Relaxed crystal structures

La4CoCd (F-43m), relaxed in r2SCAN:
{"group": "F-43m", "cell": {"a": 14.065}, "sites": [["La", "16e", 0.0953, 0.0953, 0.0953], ["La", "24f", 0.3088, 0, 0], ["La", "24g", 0.5606, 0.25, 0.25], ["Co", "16e", 0.8895, 0.8895, 0.8895], ["Cd", "16e", 0.3277, 0.3277, 0.3277]]}

Y4RhCd (F-43m), relaxed in r2SCAN:
{"group": "F-43m", "cell": {"a": 13.634}, "sites": [["Y", "16e", 0.099, 0.099, 0.099], ["Y", "24f", 0.3132, 0, 0], ["Y", "24g", 0.5602, 0.25, 0.25], ["Rh", "16e", 0.892, 0.892, 0.892], ["Cd", "16e", 0.3301, 0.3301, 0.3301]]}

Lu4RhCd (F-43m), relaxed in r2SCAN:
{"group": "F-43m", "cell": {"a": 13.247}, "sites": [["Lu", "16e", 0.1002, 0.1002, 0.1002], ["Lu", "24f", 0.3135, 0, 0], ["Lu", "24g", 0.5608, 0.25, 0.25], ["Rh", "16e", 0.8928, 0.8928, 0.8928], ["Cd", "16e", 0.3309, 0.3309, 0.3309]]}

Sc4RhCd (F-43m), relaxed in r2SCAN:
{"group": "F-43m", "cell": {"a": 12.723}, "sites": [["Sc", "16e", 0.1013, 0.1013, 0.1013], ["Sc", "24f", 0.3136, 0, 0], ["Sc", "24g", 0.5606, 0.25, 0.25], ["Rh", "16e", 0.893, 0.893, 0.893], ["Cd", "16e", 0.3328, 0.3328, 0.3328]]}

Y4PtCd (F-43m), relaxed in r2SCAN:
{"group": "F-43m", "cell": {"a": 13.715}, "sites": [["Y", "16e", 0.102, 0.102, 0.102], ["Y", "24f", 0.3137, 0, 0], ["Y", "24g", 0.5596, 0.25, 0.25], ["Pt", "16e", 0.893, 0.893, 0.893], ["Cd", "16e", 0.331, 0.331, 0.331]]}

Sc5Mg3Rh2Cd2 (F-43m), no spin, relaxed in r2SCAN:
{"group": "F-43m", "cell": {"a": 12.681}, "sites": [["Sc", "16e", 0.0996, 0.0996, 0.0996], ["Mg", "24f", 0.3104, 0, 0], ["Sc", "24g", 0.5548, 0.25, 0.25], ["Rh", "16e", 0.8902, 0.8902, 0.8902], ["Cd", "16e", 0.3338, 0.3338, 0.3338]]}

Sc5Mg3Rh2Cd2 (F-43m), relaxed in r2SCAN:
{"group": "F-43m", "cell": {"a": 12.681}, "sites": [["Sc", "16e", 0.0996, 0.0996, 0.0996], ["Mg", "24f", 0.3104, 0, 0], ["Sc", "24g", 0.5548, 0.25, 0.25], ["Rh", "16e", 0.8902, 0.8902, 0.8902], ["Cd", "16e", 0.3338, 0.3338, 0.3338]]}

Li3Sc5Rh2Cd2 (F-43m), no spin, relaxed in r2SCAN:
{"group": "F-43m", "cell": {"a": 12.658}, "sites": [["Sc", "16e", 0.098, 0.098, 0.098], ["Li", "24f", 0.3079, 0, 0], ["Sc", "24g", 0.5538, 0.25, 0.25], ["Rh", "16e", 0.8883, 0.8883, 0.8883], ["Cd", "16e", 0.3348, 0.3348, 0.3348]]}

Sc5Ti3Rh2Cd2 (F-43m), no spin, relaxed in r2SCAN:
{"group": "F-43m", "cell": {"a": 12.433}, "sites": [["Sc", "16e", 0.1014, 0.1014, 0.1014], ["Ti", "24f", 0.3309, 0, 0], ["Sc", "24g", 0.5569, 0.25, 0.25], ["Rh", "16e", 0.891, 0.891, 0.891], ["Cd", "16e", 0.3356, 0.3356, 0.3356]]}

Y4RuCd (F-43m), relaxed in r2SCAN:
{"group": "F-43m", "cell": {"a": 13.618}, "sites": [["Y", "16e", 0.0966, 0.0966, 0.0966], ["Y", "24f", 0.3109, 0, 0], ["Y", "24g", 0.5602, 0.25, 0.25], ["Ru", "16e", 0.889, 0.889, 0.889], ["Cd", "16e", 0.3293, 0.3293, 0.3293]]}

Sc5Mg3Pt2Cd2 (F-43m), relaxed in r2SCAN:
{"group": "F-43m", "cell": {"a": 12.773}, "sites": [["Sc", "16e", 0.1015, 0.1015, 0.1015], ["Mg", "24f", 0.3094, 0, 0], ["Sc", "24g", 0.5523, 0.25, 0.25], ["Pt", "16e", 0.8907, 0.8907, 0.8907], ["Cd", "16e", 0.3338, 0.3338, 0.3338]]}

Sc5Mg3Ni2Cd2 (F-43m), relaxed in r2SCAN:
{"group": "F-43m", "cell": {"a": 12.528}, "sites": [["Sc", "16e", 0.0974, 0.0974, 0.0974], ["Mg", "24f", 0.3092, 0, 0], ["Sc", "24g", 0.5575, 0.25, 0.25], ["Ni", "16e", 0.8902, 0.8902, 0.8902], ["Cd", "16e", 0.3336, 0.3336, 0.3336]]}

Sc5Mg2Rh2Cd3 (F-43m), no spin, relaxed in r2SCAN:
{"group": "F-43m", "cell": {"a": 12.7}, "sites": [["Sc", "16e", 0.0976, 0.0976, 0.0976], ["Cd", "24f", 0.3059, 0, 0], ["Sc", "24g", 0.555, 0.25, 0.25], ["Rh", "16e", 0.8891, 0.8891, 0.8891], ["Mg", "16e", 0.3352, 0.3352, 0.3352]]}

Sc5Rh2Cd5 (F-43m), no spin, relaxed in r2SCAN:
{"group": "F-43m", "cell": {"a": 12.627}, "sites": [["Sc", "16e", 0.0999, 0.0999, 0.0999], ["Cd", "24f", 0.3067, 0, 0], ["Sc", "24g", 0.5533, 0.25, 0.25], ["Rh", "16e", 0.8899, 0.8899, 0.8899], ["Cd", "16e", 0.3342, 0.3342, 0.3342]]}

Mg3Zr5Rh2Cd2 (F-43m), relaxed in r2SCAN:
{"group": "F-43m", "cell": {"a": 12.665}, "sites": [["Zr", "16e", 0.1075, 0.1075, 0.1075], ["Mg", "24f", 0.3084, 0, 0], ["Zr", "24g", 0.5661, 0.25, 0.25], ["Rh", "16e", 0.8971, 0.8971, 0.8971], ["Cd", "16e", 0.337, 0.337, 0.337]]}

Mg3Zr5Cu2Cd2 (F-43m), no spin, relaxed in r2SCAN:
{"group": "F-43m", "cell": {"a": 12.592}, "sites": [["Zr", "16e", 0.1026, 0.1026, 0.1026], ["Mg", "24f", 0.3081, 0, 0], ["Zr", "24g", 0.5636, 0.25, 0.25], ["Cu", "16e", 0.8942, 0.8942, 0.8942], ["Cd", "16e", 0.3365, 0.3365, 0.3365]]}

Mg3Zr5Ni2Cd2 (F-43m), relaxed in r2SCAN:
{"group": "F-43m", "cell": {"a": 12.5}, "sites": [["Zr", "16e", 0.0988, 0.0988, 0.0988], ["Mg", "24f", 0.3078, 0, 0], ["Zr", "24g", 0.5642, 0.25, 0.25], ["Ni", "16e", 0.8927, 0.8927, 0.8927], ["Cd", "16e", 0.3356, 0.3356, 0.3356]]}

Sc5Mg3Ru2Cd2 (F-43m), no spin, relaxed in r2SCAN:
{"group": "F-43m", "cell": {"a": 12.689}, "sites": [["Sc", "16e", 0.0971, 0.0971, 0.0971], ["Mg", "24f", 0.306, 0, 0], ["Sc", "24g", 0.5559, 0.25, 0.25], ["Ru", "16e", 0.8875, 0.8875, 0.8875], ["Cd", "16e", 0.3337, 0.3337, 0.3337]]}

Sc5Mg3Pd2Cd2 (F-43m), relaxed in r2SCAN:
{"group": "F-43m", "cell": {"a": 12.741}, "sites": [["Sc", "16e", 0.1054, 0.1054, 0.1054], ["Mg", "24f", 0.3106, 0, 0], ["Sc", "24g", 0.5572, 0.25, 0.25], ["Pd", "16e", 0.8946, 0.8946, 0.8946], ["Cd", "16e", 0.3342, 0.3342, 0.3342]]}

Sc5Mg3Rh2Cd2 (F-43m), relaxed in PBEsol:
{"group": "F-43m", "cell": {"a": 12.577}, "sites": [["Sc", "16e", 0.1001, 0.1001, 0.1001], ["Mg", "24f", 0.3083, 0, 0], ["Sc", "24g", 0.5552, 0.25, 0.25], ["Rh", "16e", 0.8906, 0.8906, 0.8906], ["Cd", "16e", 0.3339, 0.3339, 0.3339]]}
